Relaxed structures from a DFT study of an adlayer of atomic H on Al-terminated Al3Ti(110)

They can include metastable forms and reference structures, such as a clean host or a free molecule. Learned potentials proposed many of the starting structures, and made any amorphous part.

A slab (Al66H9Ti18), relaxed in rev-vdW-DF2 with the first 48 atoms held:
93
Lattice="10.842 0 0 -2.7105 12.9145 0 0 0 22.5" pbc="T T F"
Al 1.355 2.152 6
Al 4.066 2.152 6
Al 6.776 2.152 6
Al 9.487 2.152 6
Al -1.355 6.457 6
Al 1.355 6.457 6
Al 4.066 6.457 6
Al 6.776 6.457 6
Al -1.355 10.762 6
Al 1.355 10.762 6
Al 4.066 10.762 6
Al 6.776 10.762 6
Al 0 0 7.355
Ti 2.711 0 7.355
Al 5.421 0 7.355
Ti 8.132 0 7.355
Ti 0 4.305 7.355
Al 2.71 4.305 7.355
Ti 5.421 4.305 7.355
Al 8.132 4.305 7.355
Al 0 8.61 7.355
Ti 2.711 8.61 7.355
Al 5.421 8.61 7.355
Ti 8.131 8.61 7.355
Al 1.355 2.152 8.71
Al 4.066 2.152 8.71
Al 6.776 2.152 8.71
Al 9.487 2.152 8.71
Al -1.355 6.457 8.71
Al 1.355 6.457 8.71
Al 4.066 6.457 8.71
Al 6.776 6.457 8.71
Al -1.355 10.762 8.71
Al 1.355 10.762 8.71
Al 4.066 10.762 8.71
Al 6.776 10.762 8.71
Ti 0 0 10.066
Al 2.711 0 10.066
Ti 5.421 0 10.066
Al 8.132 0 10.066
Al 0 4.305 10.066
Ti 2.71 4.305 10.066
Al 5.421 4.305 10.066
Ti 8.132 4.305 10.066
Ti 0 8.61 10.066
Al 2.711 8.61 10.066
Ti 5.421 8.61 10.066
Al 8.131 8.61 10.066
Al 1.356 2.133 11.42
Al 4.074 2.143 11.444
Al 9.478 2.144 11.437
Al -1.346 6.45 11.427
Al 4.059 6.455 11.407
Al 6.779 6.453 11.407
Al -1.36 10.764 11.405
Al 1.37 10.78 11.414
Al 4.061 10.775 11.412
Al 6.778 10.754 11.399
Al 6.782 2.155 11.471
Al 1.349 6.462 11.45
Al 5.413 0.003 12.741
Ti 0.002 4.293 12.775
Ti 5.418 4.274 12.784
Al 8.132 4.307 12.818
Al -0.02 8.562 12.798
Ti 2.728 8.638 12.791
Ti 8.138 8.588 12.807
Ti -0.006 12.874 12.777
Ti 5.428 12.899 12.775
Al 5.456 8.512 12.902
Al -2.699 12.864 12.947
Al 2.709 4.248 12.951
Al 6.794 10.732 14.046
Al 1.36 2.108 14.08
Al 4.06 2.065 14.149
Al 9.482 2.156 14.122
Al 1.4 6.414 14.135
Al 4.085 6.376 14.059
Al 6.79 6.389 14.069
Al -1.313 6.464 14.137
H 1.435 9.139 14.086
H 3.969 9.201 14.105
Al -1.358 10.728 14.066
Al 6.773 2.126 14.227
Al 1.368 10.969 14.178
Al 4.074 10.995 14.164
H 8.101 0.758 14.41
H 5.472 3.491 14.414
H -0.117 5.063 14.41
H 5.447 1.51 15.23
H 8.121 2.743 15.208
H 0.131 7.03 15.191
H 2.73 11.097 15.344

A slab (Al66H12Ti18), relaxed in rev-vdW-DF2 with the first 48 atoms held:
96
Lattice="10.842 0 0 -2.7105 12.9145 0 0 0 22.5" pbc="T T F"
Al 1.355 2.152 6
Al 4.066 2.152 6
Al 6.776 2.152 6
Al 9.487 2.152 6
Al -1.355 6.457 6
Al 1.355 6.457 6
Al 4.066 6.457 6
Al 6.776 6.457 6
Al -1.355 10.762 6
Al 1.355 10.762 6
Al 4.066 10.762 6
Al 6.776 10.762 6
Al 0 0 7.355
Ti 2.711 0 7.355
Al 5.421 0 7.355
Ti 8.132 0 7.355
Ti 0 4.305 7.355
Al 2.71 4.305 7.355
Ti 5.421 4.305 7.355
Al 8.132 4.305 7.355
Al 0 8.61 7.355
Ti 2.711 8.61 7.355
Al 5.421 8.61 7.355
Ti 8.131 8.61 7.355
Al 1.355 2.152 8.71
Al 4.066 2.152 8.71
Al 6.776 2.152 8.71
Al 9.487 2.152 8.71
Al -1.355 6.457 8.71
Al 1.355 6.457 8.71
Al 4.066 6.457 8.71
Al 6.776 6.457 8.71
Al -1.355 10.762 8.71
Al 1.355 10.762 8.71
Al 4.066 10.762 8.71
Al 6.776 10.762 8.71
Ti 0 0 10.066
Al 2.711 0 10.066
Ti 5.421 0 10.066
Al 8.132 0 10.066
Al 0 4.305 10.066
Ti 2.71 4.305 10.066
Al 5.421 4.305 10.066
Ti 8.132 4.305 10.066
Ti 0 8.61 10.066
Al 2.711 8.61 10.066
Ti 5.421 8.61 10.066
Al 8.131 8.61 10.066
Al 1.332 2.146 11.403
Al 6.75 2.129 11.44
Al 9.472 2.144 11.419
Al 4.046 2.168 11.413
Al 1.347 6.448 11.425
Al 4.068 6.46 11.4
Al 6.797 6.456 11.443
Al -1.356 10.772 11.422
Al 4.054 10.754 11.447
Al 6.767 10.763 11.412
Al -1.343 6.493 11.46
Al 1.343 10.751 11.452
Al 5.356 0.023 12.709
Al -0.014 8.638 12.711
Al 8.093 4.245 12.809
Ti -0.021 4.324 12.84
Ti 5.396 4.273 12.776
Ti 2.689 8.594 12.799
Ti 8.126 8.634 12.788
Ti -0.009 12.909 12.781
Ti 5.39 12.908 12.782
Al 2.709 4.241 12.856
Al 5.423 8.558 12.995
Al 8.11 12.908 12.956
H 9.46 4.904 13.988
Al 3.982 6.424 14.048
H 3.977 12.799 13.967
Al 1.347 2.144 14.055
Al 4.083 2.062 14.114
Al 9.488 2.098 14.077
Al 6.65 6.367 14.111
Al 1.244 6.642 14.142
Al -1.343 10.732 14.106
Al 6.76 10.762 14.064
Al 6.797 2.19 14.166
Al 4.081 10.709 14.157
Al 1.364 10.754 14.192
Al 9.321 6.749 14.26
H 5.337 3.497 14.4
H 0.885 4.942 14.354
H 2.552 9.31 14.448
H 0.036 12.127 14.407
H 8.482 8.289 14.547
H 5.511 1.544 15.194
H 0.007 10.146 15.195
H 2.747 11.337 15.189
H 7.953 6.081 15.256
H -0.157 6.924 15.324

A slab (Al66H12Ti18), relaxed in rev-vdW-DF2 with the first 48 atoms held:
96
Lattice="10.842 0 0 -2.7105 12.9145 0 0 0 22.5" pbc="T T F"
Al 1.355 2.152 6
Al 4.066 2.152 6
Al 6.776 2.152 6
Al 9.487 2.152 6
Al -1.355 6.457 6
Al 1.355 6.457 6
Al 4.066 6.457 6
Al 6.776 6.457 6
Al -1.355 10.762 6
Al 1.355 10.762 6
Al 4.066 10.762 6
Al 6.776 10.762 6
Al 0 0 7.355
Ti 2.711 0 7.355
Al 5.421 0 7.355
Ti 8.132 0 7.355
Ti 0 4.305 7.355
Al 2.71 4.305 7.355
Ti 5.421 4.305 7.355
Al 8.132 4.305 7.355
Al 0 8.61 7.355
Ti 2.711 8.61 7.355
Al 5.421 8.61 7.355
Ti 8.131 8.61 7.355
Al 1.355 2.152 8.71
Al 4.066 2.152 8.71
Al 6.776 2.152 8.71
Al 9.487 2.152 8.71
Al -1.355 6.457 8.71
Al 1.355 6.457 8.71
Al 4.066 6.457 8.71
Al 6.776 6.457 8.71
Al -1.355 10.762 8.71
Al 1.355 10.762 8.71
Al 4.066 10.762 8.71
Al 6.776 10.762 8.71
Ti 0 0 10.066
Al 2.711 0 10.066
Ti 5.421 0 10.066
Al 8.132 0 10.066
Al 0 4.305 10.066
Ti 2.71 4.305 10.066
Al 5.421 4.305 10.066
Ti 8.132 4.305 10.066
Ti 0 8.61 10.066
Al 2.711 8.61 10.066
Ti 5.421 8.61 10.066
Al 8.131 8.61 10.066
Al 9.478 2.149 11.427
Al 1.354 2.152 11.412
Al 4.073 2.155 11.426
Al 4.07 6.449 11.415
Al 1.356 6.453 11.438
Al 6.786 6.459 11.436
Al -1.357 10.765 11.438
Al 4.055 10.76 11.437
Al 6.77 10.771 11.415
Al 6.776 2.152 11.482
Al -1.347 6.468 11.462
Al 1.346 10.752 11.462
Al 8.179 4.344 12.741
Al 2.661 12.874 12.741
Ti 8.088 0.018 12.798
Ti 0.033 4.335 12.769
Ti 5.462 4.286 12.797
Al -0.001 8.609 12.765
Ti 2.713 8.615 12.772
Ti 8.127 8.604 12.772
Ti -0.036 12.884 12.769
Al 10.793 0.024 12.993
Al 2.757 4.281 12.992
Al 5.42 8.609 12.958
Al 4.04 2.015 14.101
Al 1.353 2.153 14.068
Al 9.508 2.29 14.102
Al 6.793 6.415 14.125
Al 1.35 6.525 14.13
Al 4.074 6.452 14.072
Al -1.353 10.695 14.13
Al 4.046 10.803 14.125
Al 6.765 10.767 14.072
Al 6.774 2.151 14.248
Al -1.35 6.472 14.227
Al 1.347 10.749 14.228
H -0.01 5.105 14.406
H 8.221 7.845 14.411
H 2.618 9.374 14.41
H 0.007 12.115 14.406
H 7.546 0.556 14.463
H 6.001 3.745 14.462
H 5.355 1.63 15.236
H 8.192 2.673 15.237
H 8.13 5.854 15.222
H -0.024 7.078 15.241
H 0.021 10.141 15.239
H 2.708 11.364 15.223

A slab (Al66H12Ti18), relaxed in rev-vdW-DF2 with the first 48 atoms held:
96
Lattice="10.842 0 0 -2.7105 12.9145 0 0 0 22.5" pbc="T T F"
Al 1.355 2.152 6
Al 4.066 2.152 6
Al 6.776 2.152 6
Al 9.487 2.152 6
Al -1.355 6.457 6
Al 1.355 6.457 6
Al 4.066 6.457 6
Al 6.776 6.457 6
Al -1.355 10.762 6
Al 1.355 10.762 6
Al 4.066 10.762 6
Al 6.776 10.762 6
Al 0 0 7.355
Ti 2.711 0 7.355
Al 5.421 0 7.355
Ti 8.132 0 7.355
Ti 0 4.305 7.355
Al 2.71 4.305 7.355
Ti 5.421 4.305 7.355
Al 8.132 4.305 7.355
Al 0 8.61 7.355
Ti 2.711 8.61 7.355
Al 5.421 8.61 7.355
Ti 8.131 8.61 7.355
Al 1.355 2.152 8.71
Al 4.066 2.152 8.71
Al 6.776 2.152 8.71
Al 9.487 2.152 8.71
Al -1.355 6.457 8.71
Al 1.355 6.457 8.71
Al 4.066 6.457 8.71
Al 6.776 6.457 8.71
Al -1.355 10.762 8.71
Al 1.355 10.762 8.71
Al 4.066 10.762 8.71
Al 6.776 10.762 8.71
Ti 0 0 10.066
Al 2.711 0 10.066
Ti 5.421 0 10.066
Al 8.132 0 10.066
Al 0 4.305 10.066
Ti 2.71 4.305 10.066
Al 5.421 4.305 10.066
Ti 8.132 4.305 10.066
Ti 0 8.61 10.066
Al 2.711 8.61 10.066
Ti 5.421 8.61 10.066
Al 8.131 8.61 10.066
Al 1.358 2.133 11.419
Al 9.489 2.135 11.433
Al 6.793 2.172 11.449
Al 4.06 6.457 11.419
Al 6.787 6.453 11.431
Al -1.359 10.78 11.397
Al 1.374 10.776 11.431
Al 4.072 10.76 11.405
Al 6.779 10.768 11.394
Al 4.079 2.146 11.45
Al 9.483 6.441 11.463
Al 1.342 6.459 11.452
Al 5.481 0.025 12.687
Ti -0.004 4.286 12.784
Ti 5.419 4.292 12.78
Al 8.131 4.289 12.753
Al -0.029 8.559 12.777
Ti 2.722 8.637 12.809
Ti 8.132 8.592 12.801
Ti 0.03 12.874 12.802
Ti 5.431 12.911 12.786
Al 2.7 4.285 12.949
Al 5.445 8.531 12.885
Al -2.687 12.872 12.95
Al 6.783 10.743 14.039
H 1.433 12.903 14.02
Al 1.335 2.126 14.079
Al 9.446 2.201 14.13
Al 1.392 6.423 14.13
Al 4.082 6.406 14.076
Al 6.801 6.37 14.135
Al -1.371 10.704 14.054
Al 4.06 10.99 14.136
Al 4.016 2.18 14.157
Al 6.738 2.178 14.201
Al -1.324 6.397 14.215
H 1.48 9.027 14.176
H 3.922 9.211 14.156
Al 1.325 10.843 14.16
H 8.182 0.794 14.407
H 5.565 3.598 14.44
H -0.129 4.997 14.444
H 8.172 7.774 14.409
H 5.343 1.567 15.188
H 8.049 2.75 15.24
H 8.187 5.814 15.238
H 0.074 7.032 15.188
H 2.649 11.163 15.277

A slab (Al66H15Ti18), relaxed in rev-vdW-DF2 with the first 48 atoms held:
99
Lattice="10.842 0 0 -2.7105 12.9145 0 0 0 22.5" pbc="T T F"
Al 1.355 2.152 6
Al 4.066 2.152 6
Al 6.776 2.152 6
Al 9.487 2.152 6
Al -1.355 6.457 6
Al 1.355 6.457 6
Al 4.066 6.457 6
Al 6.776 6.457 6
Al -1.355 10.762 6
Al 1.355 10.762 6
Al 4.066 10.762 6
Al 6.776 10.762 6
Al 0 0 7.355
Ti 2.711 0 7.355
Al 5.421 0 7.355
Ti 8.132 0 7.355
Ti 0 4.305 7.355
Al 2.71 4.305 7.355
Ti 5.421 4.305 7.355
Al 8.132 4.305 7.355
Al 0 8.61 7.355
Ti 2.711 8.61 7.355
Al 5.421 8.61 7.355
Ti 8.131 8.61 7.355
Al 1.355 2.152 8.71
Al 4.066 2.152 8.71
Al 6.776 2.152 8.71
Al 9.487 2.152 8.71
Al -1.355 6.457 8.71
Al 1.355 6.457 8.71
Al 4.066 6.457 8.71
Al 6.776 6.457 8.71
Al -1.355 10.762 8.71
Al 1.355 10.762 8.71
Al 4.066 10.762 8.71
Al 6.776 10.762 8.71
Ti 0 0 10.066
Al 2.711 0 10.066
Ti 5.421 0 10.066
Al 8.132 0 10.066
Al 0 4.305 10.066
Ti 2.71 4.305 10.066
Al 5.421 4.305 10.066
Ti 8.132 4.305 10.066
Ti 0 8.61 10.066
Al 2.711 8.61 10.066
Ti 5.421 8.61 10.066
Al 8.131 8.61 10.066
Al 1.353 2.142 11.406
Al 9.473 2.141 11.422
Al 4.069 2.161 11.424
Al 1.355 6.42 11.438
Al 9.472 6.41 11.45
Al 4.055 6.451 11.417
Al 6.781 6.454 11.432
Al -1.352 10.791 11.418
Al 4.064 10.757 11.44
Al 6.801 10.779 11.424
Al 6.773 2.155 11.46
Al 1.366 10.796 11.47
Al 5.4 0.054 12.721
Al 8.137 4.265 12.747
Al 0.011 8.431 12.704
Ti 2.681 0.002 12.783
Ti 8.099 0.002 12.793
Al 10.804 0.036 12.848
Ti 0.016 4.262 12.784
Ti 5.432 4.294 12.787
Ti 2.702 8.636 12.84
Ti 8.159 8.558 12.768
Al 5.451 8.538 12.877
Al 2.734 4.258 12.955
H -1.313 9.042 13.925
H 1.25 9.109 13.957
Al 1.326 2.131 14.059
Al 4.037 2.1 14.116
Al 9.439 2.174 14.128
Al 1.395 6.375 14.125
Al 4.091 6.438 14.071
Al 6.817 6.359 14.136
Al 6.664 10.755 14.091
Al 3.947 10.936 14.148
Al 6.74 2.17 14.229
Al 9.524 6.272 14.21
Al -1.479 10.87 14.169
Al 1.197 11.039 14.251
H 8.088 0.78 14.423
H 5.565 3.574 14.437
H 7.982 7.776 14.397
H 3.512 9.261 14.398
H -0.028 4.973 14.455
H 0.301 12.575 14.54
H 0.009 7.04 15.128
H 5.351 1.557 15.223
H 8.078 2.757 15.239
H 8.216 5.815 15.28
H -0.158 10.391 15.25
H 7.987 11.044 15.279
H 2.54 11.249 15.324

A slab (Al66H18Ti18), relaxed in rev-vdW-DF2 with the first 48 atoms held:
102
Lattice="10.842 0 0 -2.7105 12.9145 0 0 0 22.5" pbc="T T F"
Al 1.355 2.152 6
Al 4.066 2.152 6
Al 6.776 2.152 6
Al 9.487 2.152 6
Al -1.355 6.457 6
Al 1.355 6.457 6
Al 4.066 6.457 6
Al 6.776 6.457 6
Al -1.355 10.762 6
Al 1.355 10.762 6
Al 4.066 10.762 6
Al 6.776 10.762 6
Al 0 0 7.355
Ti 2.711 0 7.355
Al 5.421 0 7.355
Ti 8.132 0 7.355
Ti 0 4.305 7.355
Al 2.71 4.305 7.355
Ti 5.421 4.305 7.355
Al 8.132 4.305 7.355
Al 0 8.61 7.355
Ti 2.711 8.61 7.355
Al 5.421 8.61 7.355
Ti 8.131 8.61 7.355
Al 1.355 2.152 8.71
Al 4.066 2.152 8.71
Al 6.776 2.152 8.71
Al 9.487 2.152 8.71
Al -1.355 6.457 8.71
Al 1.355 6.457 8.71
Al 4.066 6.457 8.71
Al 6.776 6.457 8.71
Al -1.355 10.762 8.71
Al 1.355 10.762 8.71
Al 4.066 10.762 8.71
Al 6.776 10.762 8.71
Ti 0 0 10.066
Al 2.711 0 10.066
Ti 5.421 0 10.066
Al 8.132 0 10.066
Al 0 4.305 10.066
Ti 2.71 4.305 10.066
Al 5.421 4.305 10.066
Ti 8.132 4.305 10.066
Ti 0 8.61 10.066
Al 2.711 8.61 10.066
Ti 5.421 8.61 10.066
Al 8.131 8.61 10.066
Al 1.359 2.141 11.429
Al 1.352 6.421 11.411
Al 4.05 6.449 11.437
Al 6.778 6.472 11.436
Al 4.055 10.747 11.438
Al -1.348 10.777 11.415
Al 6.792 10.773 11.425
Al 6.774 2.146 11.472
Al 9.494 2.13 11.451
Al 4.061 2.163 11.453
Al 9.476 6.42 11.51
Al 1.352 10.794 11.452
Ti 2.677 0.003 12.736
Ti 0.036 4.246 12.73
Al 8.14 4.276 12.722
Al 2.692 12.907 12.715
Al 2.741 4.313 12.814
Ti 5.447 4.294 12.798
Al 0.01 8.443 12.755
Ti 8.147 8.587 12.78
Ti 2.692 8.67 12.791
Ti 5.391 12.91 12.792
Al 8.096 12.887 12.791
Al 5.43 8.587 12.885
H 1.249 9.278 13.873
H -1.32 9.031 13.981
Al 1.351 2.135 14.142
Al 1.486 6.398 14.108
Al 4.194 6.411 14.116
Al 6.929 6.388 14.118
Al 6.651 10.787 14.105
Al 3.93 10.883 14.148
Al 4.054 2.124 14.159
Al 6.771 2.155 14.205
Al 9.49 2.151 14.172
Al -1.5 10.877 14.173
Al -1.151 5.994 14.28
Al 1.152 11.165 14.282
H 8.101 0.771 14.435
H 5.476 3.536 14.449
H 3.398 9.226 14.432
H -0.252 4.382 14.534
H 7.776 7.899 14.452
H 0.285 12.808 14.534
H 5.41 1.488 15.172
H 8.136 2.8 15.184
H 0.145 6.811 15.217
H -0.022 1.729 15.278
H 2.725 2.523 15.273
H 8.346 5.859 15.328
H 2.852 6.201 15.277
H -0.177 10.493 15.297
H 7.966 11.039 15.305
H 2.51 11.262 15.337

A slab (Al66H18Ti18), relaxed in rev-vdW-DF2 with the first 48 atoms held:
102
Lattice="10.842 0 0 -2.7105 12.9145 0 0 0 22.5" pbc="T T F"
Al 1.355 2.152 6
Al 4.066 2.152 6
Al 6.776 2.152 6
Al 9.487 2.152 6
Al -1.355 6.457 6
Al 1.355 6.457 6
Al 4.066 6.457 6
Al 6.776 6.457 6
Al -1.355 10.762 6
Al 1.355 10.762 6
Al 4.066 10.762 6
Al 6.776 10.762 6
Al 0 0 7.355
Ti 2.711 0 7.355
Al 5.421 0 7.355
Ti 8.132 0 7.355
Ti 0 4.305 7.355
Al 2.71 4.305 7.355
Ti 5.421 4.305 7.355
Al 8.132 4.305 7.355
Al 0 8.61 7.355
Ti 2.711 8.61 7.355
Al 5.421 8.61 7.355
Ti 8.131 8.61 7.355
Al 1.355 2.152 8.71
Al 4.066 2.152 8.71
Al 6.776 2.152 8.71
Al 9.487 2.152 8.71
Al -1.355 6.457 8.71
Al 1.355 6.457 8.71
Al 4.066 6.457 8.71
Al 6.776 6.457 8.71
Al -1.355 10.762 8.71
Al 1.355 10.762 8.71
Al 4.066 10.762 8.71
Al 6.776 10.762 8.71
Ti 0 0 10.066
Al 2.711 0 10.066
Ti 5.421 0 10.066
Al 8.132 0 10.066
Al 0 4.305 10.066
Ti 2.71 4.305 10.066
Al 5.421 4.305 10.066
Ti 8.132 4.305 10.066
Ti 0 8.61 10.066
Al 2.711 8.61 10.066
Ti 5.421 8.61 10.066
Al 8.131 8.61 10.066
Al 1.357 2.141 11.414
Al 4.063 2.166 11.432
Al 6.787 2.184 11.444
Al 1.361 6.446 11.428
Al 4.091 6.478 11.421
Al 6.768 6.473 11.438
Al 9.479 6.454 11.428
Al -1.346 10.741 11.449
Al 1.338 10.726 11.449
Al 6.773 10.759 11.436
Al 9.491 2.147 11.494
Al 4.051 10.764 11.469
Ti 5.425 4.308 12.745
Al 8.126 4.395 12.673
Al 8.147 12.822 12.696
Ti 0.008 12.87 12.734
Al 2.688 12.851 12.745
Al -0.009 8.549 12.835
Ti 2.71 8.609 12.793
Ti 8.118 8.599 12.802
Ti 8.139 0.032 12.854
Ti 0.007 4.263 12.868
Al 2.749 4.413 12.874
Al 5.415 8.583 12.853
H 6.713 0.583 13.941
H 1.354 3.676 14.021
Al 4.019 2.074 14.116
Al 9.473 6.408 14.137
Al 1.339 6.532 14.096
Al 4.04 6.491 14.123
Al 6.787 10.775 14.135
Al 1.373 1.841 14.185
Al 9.447 2.157 14.241
Al 6.656 2.513 14.237
Al 6.744 6.324 14.19
Al 4.078 10.666 14.172
Al -1.331 10.86 14.188
Al 1.366 10.853 14.181
H 8.002 7.701 14.358
H 2.528 9.411 14.409
H 8.264 9.478 14.364
H 8.88 0.512 14.484
H 10.015 3.822 14.466
H 5.83 4.194 14.531
H -0.045 12.371 14.48
H 8.138 5.783 15.214
H 0.027 10.216 15.191
H 2.777 11.384 15.198
H 8.143 11.406 15.211
H 0.025 1.667 15.286
H 5.348 1.786 15.251
H 2.722 2.433 15.267
H 8.024 2.671 15.29
H 5.399 6.765 15.296

A slab (Al66H18Ti18), relaxed in rev-vdW-DF2 with the first 48 atoms held:
102
Lattice="10.842 0 0 -2.7105 12.9145 0 0 0 22.5" pbc="T T F"
Al 1.355 2.152 6
Al 4.066 2.152 6
Al 6.776 2.152 6
Al 9.487 2.152 6
Al -1.355 6.457 6
Al 1.355 6.457 6
Al 4.066 6.457 6
Al 6.776 6.457 6
Al -1.355 10.762 6
Al 1.355 10.762 6
Al 4.066 10.762 6
Al 6.776 10.762 6
Al 0 0 7.355
Ti 2.711 0 7.355
Al 5.421 0 7.355
Ti 8.132 0 7.355
Ti 0 4.305 7.355
Al 2.71 4.305 7.355
Ti 5.421 4.305 7.355
Al 8.132 4.305 7.355
Al 0 8.61 7.355
Ti 2.711 8.61 7.355
Al 5.421 8.61 7.355
Ti 8.131 8.61 7.355
Al 1.355 2.152 8.71
Al 4.066 2.152 8.71
Al 6.776 2.152 8.71
Al 9.487 2.152 8.71
Al -1.355 6.457 8.71
Al 1.355 6.457 8.71
Al 4.066 6.457 8.71
Al 6.776 6.457 8.71
Al -1.355 10.762 8.71
Al 1.355 10.762 8.71
Al 4.066 10.762 8.71
Al 6.776 10.762 8.71
Ti 0 0 10.066
Al 2.711 0 10.066
Ti 5.421 0 10.066
Al 8.132 0 10.066
Al 0 4.305 10.066
Ti 2.71 4.305 10.066
Al 5.421 4.305 10.066
Ti 8.132 4.305 10.066
Ti 0 8.61 10.066
Al 2.711 8.61 10.066
Ti 5.421 8.61 10.066
Al 8.131 8.61 10.066
Al 4.056 2.175 11.442
Al 6.781 2.172 11.448
Al 1.327 6.453 11.41
Al 4.056 6.455 11.412
Al 6.77 6.453 11.411
Al 9.467 6.463 11.409
Al -1.365 10.737 11.448
Al 1.316 10.73 11.448
Al 6.765 10.756 11.439
Al 9.496 2.136 11.467
Al 1.363 2.174 11.456
Al 4.034 10.765 11.455
Al 8.123 4.292 12.713
Al 0.009 8.536 12.732
Al 2.637 12.836 12.699
Al 8.127 12.834 12.739
Ti 8.072 0.019 12.795
Ti -0.016 4.29 12.78
Ti 5.433 4.331 12.82
Ti 2.703 8.603 12.797
Ti 8.114 8.582 12.784
Ti -0.033 12.869 12.752
Al 2.722 4.41 12.859
Al 5.392 8.636 12.916
H 6.646 0.45 13.936
Al 3.885 2.06 14.105
H 9.551 4.779 14.067
Al 6.783 6.271 14.148
Al 1.368 6.519 14.105
Al 4.047 6.481 14.072
H 6.858 8.059 14.101
Al 6.618 10.895 14.125
Al 1.176 2.103 14.161
Al 9.3 2.065 14.171
Al 6.585 2.368 14.217
Al -1.335 6.591 14.201
Al -1.514 10.664 14.171
Al 3.961 10.687 14.152
Al 1.221 10.916 14.206
H 8.784 0.388 14.442
H 0.61 3.778 14.435
H 2.399 9.445 14.376
H 8.678 9.006 14.474
H 0.252 12.485 14.512
H 5.692 3.866 14.565
H 5.224 1.655 15.182
H 2.579 2.489 15.239
H -0.111 10.252 15.217
H 2.686 11.408 15.189
H -0.199 1.681 15.257
H 7.965 2.588 15.287
H 8.114 6.13 15.312
H 0.033 6.766 15.323
H 7.942 11.178 15.258

A slab (Al66H18Ti18), relaxed in rev-vdW-DF2 with the first 48 atoms held:
102
Lattice="10.842 0 0 -2.7105 12.9145 0 0 0 22.5" pbc="T T F"
Al 1.355 2.152 6
Al 4.066 2.152 6
Al 6.776 2.152 6
Al 9.487 2.152 6
Al -1.355 6.457 6
Al 1.355 6.457 6
Al 4.066 6.457 6
Al 6.776 6.457 6
Al -1.355 10.762 6
Al 1.355 10.762 6
Al 4.066 10.762 6
Al 6.776 10.762 6
Al 0 0 7.355
Ti 2.711 0 7.355
Al 5.421 0 7.355
Ti 8.132 0 7.355
Ti 0 4.305 7.355
Al 2.71 4.305 7.355
Ti 5.421 4.305 7.355
Al 8.132 4.305 7.355
Al 0 8.61 7.355
Ti 2.711 8.61 7.355
Al 5.421 8.61 7.355
Ti 8.131 8.61 7.355
Al 1.355 2.152 8.71
Al 4.066 2.152 8.71
Al 6.776 2.152 8.71
Al 9.487 2.152 8.71
Al -1.355 6.457 8.71
Al 1.355 6.457 8.71
Al 4.066 6.457 8.71
Al 6.776 6.457 8.71
Al -1.355 10.762 8.71
Al 1.355 10.762 8.71
Al 4.066 10.762 8.71
Al 6.776 10.762 8.71
Ti 0 0 10.066
Al 2.711 0 10.066
Ti 5.421 0 10.066
Al 8.132 0 10.066
Al 0 4.305 10.066
Ti 2.71 4.305 10.066
Al 5.421 4.305 10.066
Ti 8.132 4.305 10.066
Ti 0 8.61 10.066
Al 2.711 8.61 10.066
Ti 5.421 8.61 10.066
Al 8.131 8.61 10.066
Al 4.091 2.134 11.438
Al 1.371 2.156 11.439
Al 4.055 6.445 11.43
Al -1.322 6.454 11.412
Al 1.368 6.452 11.424
Al 6.787 6.46 11.409
Al 1.333 10.734 11.43
Al 6.773 10.734 11.442
Al -1.355 10.768 11.434
Al 4.055 10.756 11.436
Al 6.807 2.175 11.472
Al 9.494 2.151 11.483
Al -0.004 8.512 12.719
Al -2.673 12.826 12.671
Ti 0.025 12.87 12.727
Al 2.764 4.244 12.799
Ti 0.021 4.258 12.795
Ti 5.446 4.285 12.791
Al 8.152 4.393 12.769
Ti 2.688 8.556 12.75
Al 2.697 12.779 12.774
Ti 8.152 0.001 12.857
Al 5.382 8.471 12.921
Ti 8.139 8.616 12.851
H -1.313 9.283 13.929
H 6.769 0.467 14.018
H 1.359 4.891 13.956
Al 1.396 1.929 14.109
Al 4.023 2.019 14.124
Al 4.135 6.316 14.121
Al -1.316 6.432 14.091
Al 6.827 6.438 14.065
Al 1.523 10.615 14.127
Al 4.186 10.66 14.114
Al 9.528 2.251 14.22
Al 6.71 2.362 14.219
Al 6.898 10.901 14.164
Al 1.46 6.719 14.262
Al -1.142 11.097 14.271
H 8.907 0.604 14.423
H 7.265 9.215 14.397
H -0.434 3.791 14.522
H 5.742 3.831 14.528
H 2.281 8.419 14.528
H -0.281 12.727 14.531
H 0.072 1.57 15.194
H 5.351 1.672 15.226
H 2.668 2.524 15.21
H 2.89 11.086 15.242
H 8.088 2.673 15.259
H 2.824 6.101 15.302
H 0.03 6.798 15.297
H 0.215 10.361 15.264
H 8.324 11.235 15.328
